Relaxed structures: P21/c Pb2O3(10-2) on Pbam PbZrO3(011)

1 cell of Pb2O3(10-2) on 1 of PbZrO3(011), with [010] along [100]; the film is strained by +3.9% and +2.3% in the plane and −2.2% along its normal. The learned potential PET-MAD placed the film on the substrate, for up to three pairs of terminations. DFT then relaxed up to 6 Å on each side of the interface, with the rest of the substrate held and the rest of the film rigid, and the same atoms of each slab alone.

The strained slab of P21/c Pb2O3(10-2) alone (72 O and 48 Pb atoms), relaxed in r2SCAN+rVV10:
120
Lattice="5.8805 0 0 0 14.369 0 0 0 34.56" pbc="T T F"
Pb 1.341 1.272 6.574
O 0.451 3.733 6.567
Pb 1.431 8.457 6.574
O 2.321 10.919 6.568
O 5.105 1.249 7.313
O 3.548 8.433 7.312
O 3.479 5.158 7.373
O 5.171 12.344 7.373
Pb 4.464 3.256 7.476
Pb 4.188 10.441 7.476
O 2.484 2.591 8.114
O 0.757 6.672 8.102
O 0.287 9.775 8.115
O 2.014 13.856 8.104
Pb 1.517 4.681 8.204
Pb 1.253 11.866 8.204
Pb 4.444 6.82 8.807
Pb 4.208 14.005 8.809
O 5.503 3.833 9.242
O 3.148 11.018 9.242
O 2.452 4.795 10.222
O 0.317 11.98 10.222
Pb 1.4 1.708 10.444
Pb 1.369 8.893 10.446
O 3.596 1.921 11.063
Pb 4.361 3.893 11.106
O 5.053 9.105 11.063
Pb 4.289 11.078 11.107
O 5.262 5.893 11.295
O 3.388 13.079 11.296
O 0.463 3.307 11.936
O 2.306 10.494 11.937
Pb 1.352 5.317 12.113
Pb 1.416 12.504 12.112
O 0.653 0.113 12.188
O 2.118 7.296 12.19
Pb 4.324 0.311 12.818
Pb 4.326 7.493 12.818
O 3.251 4.342 12.92
O 5.4 11.523 12.92
O 0.308 5.39 14.057
O 2.459 12.573 14.059
Pb 1.386 2.235 14.165
Pb 1.382 9.418 14.164
O 5.056 2.432 14.79
O 3.591 9.616 14.793
Pb 4.293 4.412 14.867
Pb 4.356 11.595 14.866
O 3.404 6.424 15.04
O 5.245 13.607 15.039
O 2.306 3.852 15.728
O 0.463 11.034 15.726
Pb 1.416 5.862 15.903
Pb 1.352 13.044 15.903
O 2.118 0.654 15.98
O 0.653 7.84 15.979
Pb 4.326 0.851 16.608
Pb 4.324 8.038 16.609
O 5.4 4.88 16.711
O 3.251 12.069 16.711
O 2.459 5.931 17.849
O 0.308 13.117 17.848
Pb 1.382 2.776 17.955
Pb 1.386 9.962 17.956
O 3.591 2.974 18.584
O 5.056 10.159 18.58
Pb 4.356 4.953 18.657
Pb 4.293 12.139 18.658
O 5.245 6.965 18.829
O 3.404 14.151 18.831
O 0.463 4.392 19.517
O 2.306 11.579 19.518
Pb 1.352 6.402 19.694
Pb 1.416 13.589 19.694
O 0.653 1.198 19.77
O 2.118 8.381 19.771
Pb 4.324 1.396 20.399
Pb 4.326 8.578 20.399
O 3.251 5.427 20.502
O 5.4 12.607 20.502
O 0.308 6.475 21.639
O 2.459 13.658 21.64
Pb 1.386 3.32 21.746
Pb 1.382 10.503 21.746
O 5.056 3.517 22.371
Pb 4.293 5.497 22.448
O 3.591 10.701 22.375
Pb 4.356 12.68 22.448
O 5.245 0.323 22.62
O 3.404 7.509 22.621
O 2.331 4.918 23.278
O 0.438 12.102 23.279
O 2.103 1.715 23.495
Pb 1.421 6.92 23.46
O 0.667 8.9 23.496
Pb 1.349 14.104 23.46
Pb 4.299 1.924 24.118
Pb 4.35 9.11 24.118
O 5.393 6.024 24.346
O 3.259 13.21 24.345
O 2.565 6.984 25.332
O 0.203 14.168 25.331
Pb 1.271 11.179 25.743
Pb 1.495 3.996 25.75
Pb 4.449 6.142 26.358
Pb 4.2 13.325 26.36
O 3.224 1.051 26.457
O 3.702 4.138 26.465
O 5.426 8.237 26.456
O 4.948 11.322 26.462
Pb 1.245 0.376 27.104
Pb 1.525 7.566 27.105
O 0.522 5.66 27.184
O 2.247 12.838 27.187
O 0.614 2.39 27.26
O 2.159 9.579 27.257
Pb 4.359 2.401 27.997
O 3.389 7.069 28.008
Pb 4.293 9.585 27.997
O 5.263 14.247 28.009
